Relaxed structures from a DFT study of gaseous SeCl(NEtMe); name: chloro(ethylmethylamido)selenium

They can include metastable forms and fragments. An ion may have rearranged or come apart. Learned potentials proposed many of the starting structures.

The neutral form of SeCl(NEtMe) (3 C, 1 Cl, 8 H, 1 N and 1 Se atoms, singlet), relaxed in ωB97X-D3(BJ):
14
pbc="F F F"
Se 0.594 0.339 1.976
Cl 0.715 2.513 1.607
C -1.91 -0.388 0.15
C -0.584 -0.081 -0.524
N 0.588 -0.33 0.327
C 1.85 -0.236 -0.403
H -1.914 -1.411 0.556
H -2.725 -0.302 -0.586
H -2.12 0.31 0.972
H -0.567 0.967 -0.881
H -0.459 -0.723 -1.411
H 1.831 -0.941 -1.249
H 2.02 0.783 -0.796
H 2.682 -0.5 0.263

The cation of SeCl(NEtMe) (3 C, 1 Cl, 8 H, 1 N and 1 Se atoms, charge +1, doublet), relaxed in ωB97X-D3(BJ):
14
pbc="F F F"
Se 0.653 1.835 1.311
Cl 2.289 1.209 2.461
C -1.699 -0.513 -0.306
C -0.705 0.577 -0.692
N 0.518 0.519 0.131
C 1.421 -0.62 0.039
H -1.28 -1.517 -0.462
H -2.593 -0.42 -0.939
H -2.007 -0.413 0.745
H -1.149 1.58 -0.569
H -0.384 0.491 -1.742
H 1.222 -1.336 0.852
H 1.25 -1.107 -0.93
H 2.465 -0.284 0.102

The anion of SeCl(NEtMe) (3 C, 1 Cl, 8 H, 1 N and 1 Se atoms, charge -1, doublet), relaxed in ωB97X-D3(BJ):
14
pbc="F F F"
Se 0.103 -1.593 2.311
Cl 0.464 2.806 -1.51
C -1.072 -0.586 -1.026
C -0.932 0.125 0.318
N 0.24 -0.335 1.065
C 1.542 0.092 0.565
H -0.227 -0.329 -1.682
H -1.986 -0.237 -1.533
H -1.13 -1.679 -0.89
H -1.812 -0.054 0.952
H -0.811 1.205 0.13
H 1.952 -0.657 -0.135
H 1.43 1.048 0.025
H 2.238 0.194 1.41

The neutral form of Se(NEtMe) (3 C, 8 H, 1 N and 1 Se atoms, doublet), relaxed in ωB97X-D3(BJ):
13
pbc="F F F"
Se -2.303 -0.401 0.991
C 0.92 1.135 0.694
C 0.498 -0.332 0.739
N -0.783 -0.577 0.085
C -0.772 -0.66 -1.365
H 1.886 1.273 1.205
H 0.168 1.76 1.199
H 1.031 1.494 -0.341
H 1.256 -0.967 0.248
H 0.408 -0.668 1.782
H -1.767 -0.957 -1.719
H -0.032 -1.41 -1.692
H -0.511 0.31 -1.825

The cation of Se(NEtMe) (3 C, 8 H, 1 N and 1 Se atoms, charge +1, singlet), relaxed in ωB97X-D3(BJ):
13
pbc="F F F"
Se 0.184 2.041 -0.866
C -0.406 -0.888 -1.62
C -0.13 -0.658 -0.154
N 0.156 0.745 0.231
C 0.422 0.941 1.667
H 0.453 -0.611 -2.25
H -1.292 -0.333 -1.964
H -0.6 -1.96 -1.765
H -0.98 -0.961 0.48
H 0.744 -1.233 0.197
H 1.285 0.318 1.946
H -0.46 0.601 2.231
H 0.626 1.998 1.868

The anion of Se(NEtMe) (3 C, 8 H, 1 N and 1 Se atoms, charge -1, singlet), relaxed in ωB97X-D3(BJ):
13
pbc="F F F"
Se 1.286 1.771 -0.823
C -0.564 -0.877 -1.562
C -0.034 -0.621 -0.157
N -0.019 0.79 0.188
C 0.234 0.951 1.605
H 0.074 -0.361 -2.294
H -1.588 -0.482 -1.663
H -0.575 -1.959 -1.787
H -0.69 -1.14 0.574
H 0.982 -1.073 -0.056
H 1.225 0.546 1.919
H -0.553 0.434 2.193
H 0.222 2.021 1.862
